Relaxed point defects in Ca2V2O7 (P-1)

Each is one defect in a periodic cell, named by the atoms that it adds and removes. Nearby atoms may have rearranged, and its site needn't be the most stable one. Unless it was free, the lattice is the bulk crystal's, which may come from another functional.

One interstitial Ag atom (AgCa12O42V12, net moment 1 μB), relaxed in r2SCAN with the lattice free:
67
Lattice="2.2502 -6.7496 6.3517 -2.6664 7.0399 6.3837 -12.9439 7.1692 12.7029" pbc="T T T"
O -0.987 1.578 3.643
V -2.055 2.437 4.719
Ca 0.36 -2.966 4.778
O -0.349 -0.747 4.841
O -2.721 1.335 5.805
O -3.573 5.901 6.914
O 0.681 -3.307 7.189
O -5.086 3.58 7.201
O -1.475 -1.275 7.41
Ca -4.514 1.296 7.384
Ca 1.336 -5.575 7.531
V -4.131 4.767 8.047
V -0.925 -0.161 8.498
O -2.537 0.868 8.653
V -6.79 6.582 8.724
O -2.809 4.02 8.82
O -5.097 5.59 9.217
O -4.636 1.73 9.863
O -6.982 3.325 10.121
O -1.072 -3.464 10.301
O -1.371 -0.41 10.312
V -2.881 0.566 10.379
O -7.303 6.288 10.522
V -8.751 7.386 10.511
V -5.699 2.564 10.923
O -3.927 -0.664 10.953
O -9.833 6.212 11.08
Ca -3.228 -2.916 11.197
Ca -8.993 4.069 11.151
O -2.41 1.737 11.499
O -8.326 8.576 11.604
Ca -5.287 6.031 11.685
O -4.775 3.701 11.868
O -6.371 1.4 12.008
Ag -4.245 0.936 12.689
O -7.042 6 13.319
O -8.618 3.725 13.539
Ca -8.029 1.406 13.792
O -10.904 5.784 13.772
O -5.065 -1.212 13.859
Ca -10.221 10.28 14.208
O -9.43 8.096 14.274
Ca -4.323 3.482 14.419
V -7.701 4.912 14.42
O -3.545 1.311 14.686
V -10.417 6.894 14.898
O -6.161 0.975 15.139
O -11.913 7.954 15.081
O -12.286 11.026 15.18
O -6.428 4.138 15.252
O -8.779 5.78 15.468
O -8.323 1.778 16.274
O -10.515 3.504 16.602
O -10.85 6.561 16.675
V -12.349 7.649 16.89
V -9.241 2.671 17.389
Ca -8.96 6.039 17.882
O -11.806 8.744 17.998
Ca -14.696 13.087 18.033
O -8.236 3.856 18.201
O -14.05 10.768 18.288
O -9.871 1.629 18.569
O -10.651 6.088 19.543
O -13.017 8.271 20.525
Ca -13.662 10.522 20.644
V -11.292 5.05 20.703
O -12.304 5.995 21.776

One interstitial N atom (Ca12NO42V12, net moment 1 μB), relaxed in r2SCAN with the lattice free:
67
Lattice="2.1756 -6.821 6.3174 -2.7168 7.0247 6.2997 -12.9768 7.1193 12.6619" pbc="T T T"
O -1.152 1.418 3.584
V -2.138 2.406 4.623
Ca 0.37 -3.051 4.821
O -0.285 -0.804 4.819
O -2.747 1.417 5.856
O -3.584 5.777 6.805
O -5.202 3.554 7.187
O 0.412 -3.471 7.317
Ca 1.155 -5.721 7.406
O -1.599 -1.339 7.394
Ca -4.579 1.244 7.424
V -4.236 4.752 7.982
V -1.068 -0.212 8.486
O -2.642 0.809 8.665
O -2.971 3.971 8.805
O -5.23 5.703 9.047
O -4.751 1.52 9.904
O -1.258 -3.707 10.101
O -7.012 3.254 10.082
O -1.459 -0.43 10.307
O -7.289 6.42 10.295
V -3.012 0.527 10.447
V -8.83 7.437 10.47
V -5.717 2.539 10.925
Ca -3.252 -2.949 11.113
O -3.909 -0.73 11.113
Ca -8.998 4.038 11.147
O -9.749 6.212 11.157
O -2.573 1.685 11.547
Ca -5.31 6.081 11.533
O -8.341 8.579 11.557
O -4.747 3.77 11.661
O -6.321 1.598 12.198
O -7.161 5.914 13.112
O -8.839 3.741 13.502
O -5.266 -1.254 13.715
Ca -8.139 1.54 13.774
O -10.989 5.682 13.774
O -3.83 1.088 14.094
Ca -4.594 3.296 14.067
O -9.59 8.079 14.083
Ca -10.341 10.259 14.052
V -7.833 4.912 14.293
V -4.732 -0.123 14.807
V -10.498 6.876 14.814
O -6.254 0.919 14.996
O -12.059 7.847 14.986
O -6.596 4.057 15.092
O -12.377 10.965 15.176
O -8.788 5.873 15.368
O -8.335 1.616 16.222
O -10.589 3.339 16.4
O -10.799 6.704 16.629
V -12.41 7.594 16.805
V -9.313 2.616 17.259
Ca -8.858 6.215 17.795
O -11.976 8.761 17.894
Ca -14.719 13.08 17.911
O -8.302 3.825 17.972
O -14.163 10.759 18.041
O -9.943 1.657 18.507
O -10.701 5.073 18.896
N -10.867 6.214 19.562
Ca -13.942 10.351 20.419
O -13.139 8.139 20.464
V -11.504 4.828 20.687
O -12.479 5.832 21.738

One interstitial Na atom (Ca12NaO42V12, net moment 1 μB), relaxed in r2SCAN with the lattice free:
67
Lattice="2.2527 -6.7326 6.3554 -2.6673 7.0284 6.3931 -12.9384 7.1651 12.7175" pbc="T T T"
O -1.018 1.51 3.628
V -2.099 2.38 4.667
O -0.35 -0.826 4.8
Ca 0.383 -3.041 4.866
O -2.764 1.29 5.762
O -3.486 5.91 7.061
O 0.703 -3.304 7.223
O -5.046 3.63 7.184
Ca -4.52 1.281 7.387
O -1.463 -1.281 7.467
Ca 1.443 -5.463 7.589
V -4.1 4.736 8.149
O -2.522 0.982 8.546
V -1.067 -0.091 8.573
O -2.821 3.954 8.942
O -5.165 5.558 9.211
O -4.716 1.679 9.868
O -1.117 -3.586 10.182
O -1.406 -0.463 10.296
V -3.026 0.667 10.348
O -6.984 3.277 10.275
O -7.289 6.396 10.437
V -8.885 7.442 10.604
O -3.973 -0.754 10.875
Ca -3.222 -2.914 11.023
V -5.663 2.523 11.041
Ca -9.077 3.945 11.147
O -9.743 6.19 11.291
O -2.539 1.665 11.62
Ca -5.28 5.993 11.692
O -8.325 8.559 11.681
O -4.693 3.709 11.877
O -6.213 1.409 12.194
Na -3.257 -0.208 12.804
O -7.071 5.963 13.276
O -8.689 3.707 13.513
Ca -8.054 1.39 13.768
O -10.929 5.731 13.812
O -5.025 -1.105 13.868
Ca -4.31 3.463 14.25
O -9.46 8.068 14.244
Ca -10.114 10.312 14.312
V -7.733 4.869 14.37
O -3.612 1.196 14.486
V -10.377 6.829 14.913
V -4.683 0.012 15.067
O -6.189 0.968 15.135
O -6.465 4.029 15.144
O -11.889 7.891 15.141
O -12.201 10.955 15.188
O -8.785 5.744 15.45
O -8.193 1.729 16.383
O -10.472 3.436 16.621
O -10.791 6.533 16.73
V -12.302 7.553 16.917
V -9.212 2.668 17.452
Ca -8.863 6.126 17.931
O -11.844 8.674 18.048
Ca -14.73 13.041 18.023
O -8.243 3.853 18.267
O -14.126 10.733 18.272
O -9.857 1.627 18.606
O -10.598 6.104 19.597
O -12.916 8.253 20.749
Ca -13.737 10.4 20.652
V -11.233 5.05 20.761
O -12.152 5.926 21.882

One interstitial B atom (BCa12O42V12, net moment 3 μB), relaxed in r2SCAN with the lattice free:
67
Lattice="2.2842 -6.7376 6.3448 -2.7327 6.9479 6.2994 -12.9876 7.1245 12.5983" pbc="T T T"
O -1.107 1.488 3.535
V -2.084 2.402 4.606
Ca 0.424 -2.888 4.802
O -0.415 -0.726 4.768
O -2.635 1.402 5.873
O -3.601 5.755 6.852
O 0.728 -3.313 7.211
O -5.234 3.528 7.17
Ca 1.382 -5.592 7.457
O -1.504 -1.382 7.461
Ca -4.332 1.383 7.515
V -4.257 4.699 8.007
V -0.96 -0.263 8.536
O -2.434 0.886 8.705
O -3.016 3.825 8.786
O -5.224 5.587 9.101
O -4.629 1.553 9.839
O -6.946 3.218 10.045
O -1.157 -3.648 10.175
O -7.458 6.235 10.155
O -1.436 -0.515 10.347
V -2.93 0.546 10.48
V -5.653 2.496 10.879
O -3.91 -0.656 11.123
Ca -8.946 4.173 11.109
Ca -3.166 -2.837 11.167
Ca -5.379 5.987 11.519
O -2.501 1.698 11.576
O -4.742 3.696 11.734
O -9.764 6.493 11.676
O -8.471 8.42 11.729
O -6.299 1.446 12.023
B -9.301 7.531 12.432
O -7.102 5.988 13.175
O -8.677 3.736 13.449
Ca -8.073 1.459 13.595
O -5.087 -1.239 13.67
O -9.513 7.834 13.742
O -11.143 5.458 13.879
Ca -4.49 3.186 14.122
Ca -10.352 10.12 14.091
O -3.551 1.081 14.192
V -7.74 4.899 14.315
O -6.031 1.125 14.709
V -4.639 -0.082 14.767
V -10.51 6.584 14.868
O -11.873 7.946 14.994
O -6.486 4.099 15.136
O -12.319 10.999 15.122
O -8.769 5.792 15.395
O -8.274 1.671 16.093
O -10.569 3.35 16.369
V -6.561 0.765 16.48
O -10.945 6.398 16.69
V -12.362 7.573 16.726
V -9.274 2.611 17.175
O -11.908 8.748 17.802
Ca -8.913 6.079 17.859
Ca -14.813 12.948 17.908
O -8.303 3.791 17.987
O -14.094 10.739 17.964
O -9.863 1.603 18.404
O -10.704 6.053 19.492
O -13.025 8.037 20.375
Ca -14.008 10.1 20.368
V -11.329 4.997 20.646
O -12.325 5.887 21.774

One interstitial Zn atom (Ca12O42V12Zn, net moment 2 μB), relaxed in r2SCAN with the lattice free:
67
Lattice="2.2429 -6.7404 6.3409 -2.6892 7.0268 6.3809 -12.9398 7.1793 12.7167" pbc="T T T"
O -1.007 1.555 3.597
V -2.089 2.434 4.633
Ca 0.417 -2.902 4.795
O -0.357 -0.723 4.825
O -2.736 1.356 5.754
O -3.717 6.015 6.907
O 0.674 -3.217 7.144
O -5.093 3.628 7.211
O -1.513 -1.287 7.433
Ca -4.502 1.321 7.356
Ca 1.472 -5.343 7.566
V -4.17 4.801 8.082
V -1.019 -0.115 8.503
O -2.481 1.033 8.538
V -6.859 6.642 8.687
O -2.837 4.088 8.824
O -5.16 5.613 9.216
O -4.678 1.681 9.832
O -1.126 -3.576 10.123
O -1.441 -0.426 10.235
O -6.97 3.291 10.179
V -2.968 0.76 10.317
O -7.31 6.365 10.478
V -8.781 7.47 10.533
Ca -3.218 -2.87 11.041
V -5.653 2.562 10.967
O -3.919 -0.652 11.124
Ca -9.014 4.089 11.121
O -9.802 6.267 11.135
O -2.482 1.769 11.568
O -8.324 8.624 11.639
Ca -5.299 6.043 11.69
O -4.695 3.758 11.787
O -6.202 1.487 12.159
Zn -3.312 0.039 12.761
O -7.094 6.023 13.269
O -8.697 3.77 13.507
O -5.064 -1.157 13.805
Ca -7.998 1.479 13.797
O -10.949 5.772 13.794
O -3.545 1.214 14.24
Ca -4.401 3.377 14.191
O -9.449 8.072 14.208
Ca -10.217 10.261 14.216
V -7.754 4.937 14.37
V -10.387 6.864 14.898
O -6.091 1.107 15.141
O -11.86 7.977 15.116
O -12.271 10.998 15.148
O -6.479 4.13 15.152
O -8.774 5.82 15.474
O -8.244 1.812 16.293
O -10.513 3.476 16.539
O -10.834 6.558 16.708
V -12.306 7.651 16.9
V -9.228 2.72 17.365
Ca -8.897 6.175 17.938
O -11.809 8.776 18
Ca -14.735 13.136 17.973
O -8.259 3.917 18.176
O -14.131 10.82 18.216
O -9.845 1.691 18.565
O -10.625 6.189 19.579
O -12.935 8.249 20.585
Ca -13.765 10.403 20.579
V -11.285 5.124 20.711
O -12.253 5.995 21.818

One interstitial Al atom (AlCa12O42V12, net moment 3 μB), relaxed in r2SCAN with the lattice free:
67
Lattice="2.2203 -6.7434 6.344 -2.706 7.0441 6.4129 -12.959 7.2061 12.7987" pbc="T T T"
O -1.038 1.495 3.659
V -2.108 2.389 4.694
Ca 0.311 -3.006 4.818
O -0.35 -0.795 4.907
O -2.749 1.322 5.825
O -3.994 6.052 6.932
O 0.668 -3.226 7.142
O -5.099 3.548 7.323
Ca -4.559 1.257 7.381
O -1.56 -1.32 7.491
Ca 1.45 -5.341 7.615
V -4.238 4.782 8.16
V -0.995 -0.163 8.539
O -2.505 1.002 8.614
O -2.834 4.149 8.838
V -6.878 6.726 8.843
O -5.177 5.523 9.352
O -4.658 1.706 9.896
O -1.161 -3.622 10.171
O -1.418 -0.415 10.284
V -2.977 0.709 10.347
O -6.983 3.279 10.257
O -7.317 6.388 10.531
V -8.905 7.511 10.64
V -5.665 2.549 11.034
Ca -3.25 -2.927 11.116
Ca -9.036 4.064 11.203
O -9.846 6.159 11.162
O -3.889 -0.647 11.259
O -8.343 8.666 11.74
O -2.651 1.55 11.82
Ca -5.336 6.035 11.772
O -4.726 3.744 11.883
O -6.196 1.454 12.214
Al -3.419 0.051 12.85
O -7.133 5.983 13.342
O -8.736 3.741 13.618
O -4.749 -1.001 13.672
Ca -8.025 1.459 13.869
O -10.954 5.772 13.876
O -3.564 1.199 14.24
Ca -4.455 3.369 14.286
Ca -10.145 10.397 14.296
O -9.536 8.124 14.353
V -7.794 4.92 14.465
V -10.439 6.871 15.003
O -6.162 1.062 15.19
O -11.969 7.872 15.23
O -12.267 10.979 15.217
O -6.518 4.126 15.261
O -8.793 5.831 15.565
O -8.363 1.802 16.413
O -10.645 3.42 16.67
O -10.844 6.559 16.82
V -12.342 7.607 17.032
V -9.331 2.705 17.499
Ca -8.924 6.172 18.031
O -11.834 8.757 18.103
Ca -14.721 13.14 18.092
O -8.355 3.921 18.288
O -14.176 10.809 18.35
O -9.924 1.661 18.692
O -10.612 6.192 19.691
O -12.999 8.253 20.659
Ca -13.806 10.425 20.706
V -11.298 5.124 20.796
O -12.302 5.992 21.887

One interstitial F atom (Ca12FO42V12, net moment 1 μB), relaxed in r2SCAN with the lattice free:
67
Lattice="2.2091 -6.7709 6.2708 -2.7628 7.0484 6.3359 -13.0062 7.2472 12.6993" pbc="T T T"
O -1.106 1.575 3.551
V -2.033 2.518 4.645
O -0.43 -0.739 4.788
Ca 0.435 -2.924 4.879
O -2.356 1.024 5.593
F -3.093 2.894 6.473
O -3.696 5.751 6.829
O 0.616 -3.372 7.245
Ca 1.2 -5.694 7.344
O -1.578 -1.338 7.391
Ca -4.602 1.336 7.443
O -5.384 3.626 7.417
V -4.314 4.797 8.094
V -1.124 -0.178 8.477
O -2.672 0.841 8.637
O -3.054 4.087 8.986
O -5.269 5.825 9.124
O -4.745 1.571 9.895
O -1.114 -3.545 10.096
O -6.944 3.379 10.225
O -1.533 -0.46 10.277
O -7.389 6.455 10.341
V -3.061 0.585 10.451
V -8.863 7.579 10.539
V -5.702 2.512 10.999
O -3.964 -0.619 11.186
Ca -8.939 4.21 11.235
Ca -3.076 -2.756 11.269
O -9.78 6.393 11.282
O -2.552 1.743 11.513
Ca -5.472 5.839 11.54
O -8.281 8.715 11.602
O -4.716 3.67 11.827
O -6.375 1.493 12.159
O -7.23 5.956 13.179
O -8.766 3.736 13.613
O -5.247 -1.129 13.752
Ca -8.206 1.428 13.751
O -11.051 5.753 13.801
O -3.819 1.225 14.112
Ca -4.572 3.392 14.196
O -9.639 8.124 14.164
Ca -10.418 10.326 14.244
V -7.842 4.956 14.404
V -4.74 0.013 14.825
V -10.518 6.89 14.875
O -6.249 1.087 15.008
O -12.069 7.948 15.049
O -6.553 4.246 15.253
O -12.366 11.175 15.273
O -8.874 5.916 15.444
O -8.312 1.799 16.248
O -10.602 3.507 16.489
O -10.938 6.631 16.688
V -12.432 7.684 16.839
V -9.328 2.735 17.31
Ca -8.996 6.205 17.921
O -11.956 8.85 17.911
O -13.992 10.932 18.025
Ca -14.811 13.185 17.968
O -8.381 3.922 18.132
O -9.976 1.701 18.484
O -10.857 6.099 19.472
O -13.228 8.32 20.517
Ca -14.118 10.479 20.534
V -11.455 5.113 20.711
O -12.439 6.095 21.757
